Relaxed structures from a DFT study of TiHI3 adsorbed on Al-terminated Al3Ti(110)

They can include metastable forms and reference structures, such as a clean host or a free molecule. Learned potentials proposed many of the starting structures, and made any amorphous part.

A slab (Al66HI3Ti19), relaxed in rev-vdW-DF2 with the first 48 atoms held:
89
Lattice="10.842 0 0 -2.7105 12.9145 0 0 0 25" pbc="T T F"
Al 1.355 2.152 6
Al 4.066 2.152 6
Al 6.776 2.152 6
Al 9.487 2.152 6
Al -1.355 6.457 6
Al 1.355 6.457 6
Al 4.066 6.457 6
Al 6.776 6.457 6
Al -1.355 10.762 6
Al 1.355 10.762 6
Al 4.066 10.762 6
Al 6.776 10.762 6
Al 0 0 7.355
Ti 2.711 0 7.355
Al 5.421 0 7.355
Ti 8.132 0 7.355
Ti 0 4.305 7.355
Al 2.71 4.305 7.355
Ti 5.421 4.305 7.355
Al 8.132 4.305 7.355
Al 0 8.61 7.355
Ti 2.711 8.61 7.355
Al 5.421 8.61 7.355
Ti 8.131 8.61 7.355
Al 1.355 2.152 8.71
Al 4.066 2.152 8.71
Al 6.776 2.152 8.71
Al 9.487 2.152 8.71
Al -1.355 6.457 8.71
Al 1.355 6.457 8.71
Al 4.066 6.457 8.71
Al 6.776 6.457 8.71
Al -1.355 10.762 8.71
Al 1.355 10.762 8.71
Al 4.066 10.762 8.71
Al 6.776 10.762 8.71
Ti 0 0 10.066
Al 2.711 0 10.066
Ti 5.421 0 10.066
Al 8.132 0 10.066
Al 0 4.305 10.066
Ti 2.71 4.305 10.066
Al 5.421 4.305 10.066
Ti 8.132 4.305 10.066
Ti 0 8.61 10.066
Al 2.711 8.61 10.066
Ti 5.421 8.61 10.066
Al 8.131 8.61 10.066
Al 1.35 2.147 11.389
Al 4.066 2.148 11.409
Al 6.781 2.155 11.378
Al 9.482 2.151 11.375
Al -1.354 6.463 11.413
Al 1.354 6.457 11.413
Al 4.067 6.453 11.409
Al 6.778 6.457 11.411
Al -1.357 10.769 11.419
Al 1.359 10.757 11.388
Al 4.071 10.76 11.375
Al 6.774 10.757 11.387
Ti 8.132 0 12.766
Ti -0.005 4.288 12.778
Ti 5.426 4.287 12.775
Ti 2.719 8.619 12.765
Ti 8.13 8.633 12.79
Ti 0.011 12.912 12.815
Al 5.436 -0.001 12.946
Al 10.832 0 12.902
Al 2.712 4.289 13.004
Al 8.132 4.332 12.962
Al 0 8.637 12.988
Al 5.424 8.583 12.951
Al 6.8 2.155 14.02
Al 9.458 2.154 14.026
Al 4.102 10.753 14.014
Al 6.754 10.756 14.031
Al 1.324 2.159 14.092
Al 4.077 2.16 14.138
Al -1.35 6.46 14.071
Al 1.355 6.462 14.07
Al 4.062 6.454 14.068
Al 6.775 6.457 14.07
Al 1.404 10.716 14.104
Al -1.395 10.78 14.149
Ti -0.057 12.81 15.56
H -1.275 11.443 15.739
I 0.574 1.274 16.731
I 4.429 1.77 16.818
I 1.429 10.809 16.859

A slab (Al66HI3Ti19), relaxed in rev-vdW-DF2 with the first 48 atoms held:
89
Lattice="10.842 0 0 -2.7105 12.9145 0 0 0 25" pbc="T T F"
Al 1.355 2.152 6
Al 4.066 2.152 6
Al 6.776 2.152 6
Al 9.487 2.152 6
Al -1.355 6.457 6
Al 1.355 6.457 6
Al 4.066 6.457 6
Al 6.776 6.457 6
Al -1.355 10.762 6
Al 1.355 10.762 6
Al 4.066 10.762 6
Al 6.776 10.762 6
Al 0 0 7.355
Ti 2.711 0 7.355
Al 5.421 0 7.355
Ti 8.132 0 7.355
Ti 0 4.305 7.355
Al 2.71 4.305 7.355
Ti 5.421 4.305 7.355
Al 8.132 4.305 7.355
Al 0 8.61 7.355
Ti 2.711 8.61 7.355
Al 5.421 8.61 7.355
Ti 8.131 8.61 7.355
Al 1.355 2.152 8.71
Al 4.066 2.152 8.71
Al 6.776 2.152 8.71
Al 9.487 2.152 8.71
Al -1.355 6.457 8.71
Al 1.355 6.457 8.71
Al 4.066 6.457 8.71
Al 6.776 6.457 8.71
Al -1.355 10.762 8.71
Al 1.355 10.762 8.71
Al 4.066 10.762 8.71
Al 6.776 10.762 8.71
Ti 0 0 10.066
Al 2.711 0 10.066
Ti 5.421 0 10.066
Al 8.132 0 10.066
Al 0 4.305 10.066
Ti 2.71 4.305 10.066
Al 5.421 4.305 10.066
Ti 8.132 4.305 10.066
Ti 0 8.61 10.066
Al 2.711 8.61 10.066
Ti 5.421 8.61 10.066
Al 8.131 8.61 10.066
Al 1.353 2.147 11.388
Al 6.781 2.148 11.387
Al 4.065 2.159 11.419
Al 9.493 2.151 11.375
Al -1.35 6.46 11.378
Al 1.351 6.457 11.375
Al 4.061 6.452 11.39
Al 6.777 6.454 11.408
Al -1.353 10.763 11.411
Al 1.357 10.768 11.413
Al 4.065 10.762 11.413
Al 6.777 10.758 11.409
Ti 2.711 0.023 12.79
Ti 8.142 0.009 12.765
Ti 0.002 4.304 12.767
Ti 5.435 4.301 12.815
Ti 2.707 8.594 12.777
Ti 8.139 8.592 12.774
Al 2.703 4.305 12.902
Al 8.148 4.303 12.945
Al 5.423 0.028 12.988
Al 0.002 8.636 12.962
Al 5.424 8.594 13.004
Al -2.705 12.889 12.952
Al 1.336 2.147 14.032
Al 9.525 2.143 14.014
Al -1.329 6.46 14.02
Al 1.329 6.458 14.026
Al 6.827 2.107 14.103
Al 4.028 2.17 14.148
Al 4.037 6.465 14.093
Al 6.789 6.464 14.137
Al -1.354 10.762 14.07
Al 1.364 10.764 14.071
Al 4.069 10.767 14.071
Al 6.776 10.759 14.068
Ti 5.365 4.201 15.559
H 4.149 2.832 15.738
I 3.284 5.577 16.731
I 7.143 6.074 16.816
I 6.845 2.197 16.86

A slab (Al66HI3Ti19), relaxed in rev-vdW-DF2 with the first 48 atoms held:
89
Lattice="10.842 0 0 -2.7105 12.9145 0 0 0 25" pbc="T T F"
Al 1.355 2.152 6
Al 4.066 2.152 6
Al 6.776 2.152 6
Al 9.487 2.152 6
Al -1.355 6.457 6
Al 1.355 6.457 6
Al 4.066 6.457 6
Al 6.776 6.457 6
Al -1.355 10.762 6
Al 1.355 10.762 6
Al 4.066 10.762 6
Al 6.776 10.762 6
Al 0 0 7.355
Ti 2.711 0 7.355
Al 5.421 0 7.355
Ti 8.132 0 7.355
Ti 0 4.305 7.355
Al 2.71 4.305 7.355
Ti 5.421 4.305 7.355
Al 8.132 4.305 7.355
Al 0 8.61 7.355
Ti 2.711 8.61 7.355
Al 5.421 8.61 7.355
Ti 8.131 8.61 7.355
Al 1.355 2.152 8.71
Al 4.066 2.152 8.71
Al 6.776 2.152 8.71
Al 9.487 2.152 8.71
Al -1.355 6.457 8.71
Al 1.355 6.457 8.71
Al 4.066 6.457 8.71
Al 6.776 6.457 8.71
Al -1.355 10.762 8.71
Al 1.355 10.762 8.71
Al 4.066 10.762 8.71
Al 6.776 10.762 8.71
Ti 0 0 10.066
Al 2.711 0 10.066
Ti 5.421 0 10.066
Al 8.132 0 10.066
Al 0 4.305 10.066
Ti 2.71 4.305 10.066
Al 5.421 4.305 10.066
Ti 8.132 4.305 10.066
Ti 0 8.61 10.066
Al 2.711 8.61 10.066
Ti 5.421 8.61 10.066
Al 8.131 8.61 10.066
Al 6.775 2.149 11.408
Al 9.491 2.147 11.39
Al 1.359 2.151 11.377
Al 4.06 2.155 11.377
Al 1.354 6.456 11.41
Al 4.068 6.463 11.41
Al 6.775 6.46 11.414
Al 9.484 6.452 11.412
Al -1.353 10.755 11.386
Al 1.349 10.761 11.378
Al 4.061 10.757 11.389
Al 6.777 10.77 11.418
Ti 2.708 0 12.766
Ti 0.002 4.282 12.78
Ti 5.414 4.295 12.773
Ti 2.7 8.623 12.767
Ti 8.131 8.629 12.789
Ti 5.407 12.913 12.814
Al 0.007 0.002 12.901
Al 2.694 12.912 12.947
Al 2.709 4.332 12.964
Al 8.127 4.29 13.002
Al -0.007 8.585 12.951
Al 5.419 8.637 12.99
Al 1.382 2.152 14.028
Al 4.041 2.157 14.02
Al -1.337 10.757 14.03
Al 1.316 10.755 14.016
Al 6.762 2.161 14.136
Al 9.514 2.159 14.095
Al 1.351 6.457 14.069
Al 4.066 6.462 14.067
Al 6.771 6.457 14.072
Al 9.482 6.458 14.071
Al 4.015 10.717 14.106
Al 6.813 10.78 14.145
Ti 5.477 12.811 15.559
H 6.697 11.445 15.735
I 10.267 1.273 16.732
I 6.407 1.768 16.817
I 4.003 10.805 16.863

A slab (Al66HI3Ti19), relaxed in rev-vdW-DF2 with the first 48 atoms held:
89
Lattice="10.842 0 0 -2.7105 12.9145 0 0 0 25" pbc="T T F"
Al 1.355 2.152 6
Al 4.066 2.152 6
Al 6.776 2.152 6
Al 9.487 2.152 6
Al -1.355 6.457 6
Al 1.355 6.457 6
Al 4.066 6.457 6
Al 6.776 6.457 6
Al -1.355 10.762 6
Al 1.355 10.762 6
Al 4.066 10.762 6
Al 6.776 10.762 6
Al 0 0 7.355
Ti 2.711 0 7.355
Al 5.421 0 7.355
Ti 8.132 0 7.355
Ti 0 4.305 7.355
Al 2.71 4.305 7.355
Ti 5.421 4.305 7.355
Al 8.132 4.305 7.355
Al 0 8.61 7.355
Ti 2.711 8.61 7.355
Al 5.421 8.61 7.355
Ti 8.131 8.61 7.355
Al 1.355 2.152 8.71
Al 4.066 2.152 8.71
Al 6.776 2.152 8.71
Al 9.487 2.152 8.71
Al -1.355 6.457 8.71
Al 1.355 6.457 8.71
Al 4.066 6.457 8.71
Al 6.776 6.457 8.71
Al -1.355 10.762 8.71
Al 1.355 10.762 8.71
Al 4.066 10.762 8.71
Al 6.776 10.762 8.71
Ti 0 0 10.066
Al 2.711 0 10.066
Ti 5.421 0 10.066
Al 8.132 0 10.066
Al 0 4.305 10.066
Ti 2.71 4.305 10.066
Al 5.421 4.305 10.066
Ti 8.132 4.305 10.066
Ti 0 8.61 10.066
Al 2.711 8.61 10.066
Ti 5.421 8.61 10.066
Al 8.131 8.61 10.066
Al 1.355 2.152 11.415
Al 4.065 2.155 11.414
Al 6.775 2.154 11.409
Al 9.485 2.152 11.411
Al 6.785 6.445 11.398
Al -1.353 6.455 11.377
Al 1.348 6.46 11.39
Al 4.055 6.453 11.429
Al -1.35 10.762 11.377
Al 1.347 10.766 11.37
Al 4.059 10.773 11.396
Al 6.781 10.776 11.414
Ti 2.701 8.615 12.742
Ti 2.705 0 12.773
Ti 8.124 0.008 12.758
Ti 0.001 4.304 12.776
Ti 5.416 4.306 12.76
Al 5.419 8.595 12.846
Ti 8.131 8.605 12.759
Al -0.002 8.606 12.95
Al 5.417 0.011 12.992
Al 10.832 0.003 12.981
Al 2.715 4.31 13.012
Al 8.129 4.293 12.968
Al -1.341 6.461 14.014
Al 1.352 6.459 14.029
Al -1.351 10.761 14.014
Al 1.335 10.775 14.004
Al 9.484 2.139 14.071
Al 1.353 2.156 14.072
Al 4.061 2.164 14.07
Al 6.771 2.158 14.066
Al 6.79 6.416 14.106
Al 4.076 10.777 14.084
Al 6.752 10.769 14.141
Al 4.068 6.504 14.152
Ti 5.465 8.551 15.564
H 4.275 7.184 15.742
I 3.365 9.915 16.747
I 7.229 10.476 16.836
I 6.951 6.592 16.901

A slab (Al66HI3Ti19, net moment 0.8 μB), relaxed in rev-vdW-DF2 with the first 48 atoms held:
89
Lattice="10.842 0 0 -2.7105 12.9145 0 0 0 25" pbc="T T F"
Al 1.355 2.152 6
Al 4.066 2.152 6
Al 6.776 2.152 6
Al 9.487 2.152 6
Al -1.355 6.457 6
Al 1.355 6.457 6
Al 4.066 6.457 6
Al 6.776 6.457 6
Al -1.355 10.762 6
Al 1.355 10.762 6
Al 4.066 10.762 6
Al 6.776 10.762 6
Al 0 0 7.355
Ti 2.711 0 7.355
Al 5.421 0 7.355
Ti 8.132 0 7.355
Ti 0 4.305 7.355
Al 2.71 4.305 7.355
Ti 5.421 4.305 7.355
Al 8.132 4.305 7.355
Al 0 8.61 7.355
Ti 2.711 8.61 7.355
Al 5.421 8.61 7.355
Ti 8.131 8.61 7.355
Al 1.355 2.152 8.71
Al 4.066 2.152 8.71
Al 6.776 2.152 8.71
Al 9.487 2.152 8.71
Al -1.355 6.457 8.71
Al 1.355 6.457 8.71
Al 4.066 6.457 8.71
Al 6.776 6.457 8.71
Al -1.355 10.762 8.71
Al 1.355 10.762 8.71
Al 4.066 10.762 8.71
Al 6.776 10.762 8.71
Ti 0 0 10.066
Al 2.711 0 10.066
Ti 5.421 0 10.066
Al 8.132 0 10.066
Al 0 4.305 10.066
Ti 2.71 4.305 10.066
Al 5.421 4.305 10.066
Ti 8.132 4.305 10.066
Ti 0 8.61 10.066
Al 2.711 8.61 10.066
Ti 5.421 8.61 10.066
Al 8.131 8.61 10.066
Al 6.774 10.738 11.345
Al 4.08 2.147 11.413
Al 1.365 2.162 11.424
Al 6.778 2.157 11.374
Al 9.484 2.175 11.399
Al 1.351 6.46 11.41
Al 4.056 6.453 11.409
Al 6.77 6.458 11.402
Al 9.483 6.457 11.403
Al -1.353 10.758 11.44
Al 1.37 10.771 11.397
Al 4.075 10.753 11.421
Ti 0.01 4.324 12.748
Ti 8.128 8.579 12.741
Al 0.036 0.004 12.827
Ti 2.727 0.007 12.765
Ti 5.409 4.322 12.78
Ti 2.685 8.606 12.771
Ti 8.184 0.009 12.858
Al 8.127 4.32 12.944
Al 5.394 8.582 12.902
Al 2.705 4.318 12.982
Al -0.021 8.612 13.018
Al 2.728 12.902 12.981
Al 6.736 2.195 14.011
Al 6.808 10.589 13.965
Al 1.337 10.756 14.037
Al 1.344 2.145 14.085
Al 4.045 2.157 14.063
Al 9.535 2.311 14.131
Al 9.486 6.449 14.062
Al 1.351 6.454 14.061
Al 4.053 6.468 14.073
Al 6.772 6.469 14.062
Al 4.026 10.71 14.14
Al -1.388 10.812 14.205
H 8.25 0.085 14.654
Ti 7.239 12.787 15.37
I 5.373 10.802 16.627
I 8.94 2.063 16.869
I -1.517 11.769 16.91
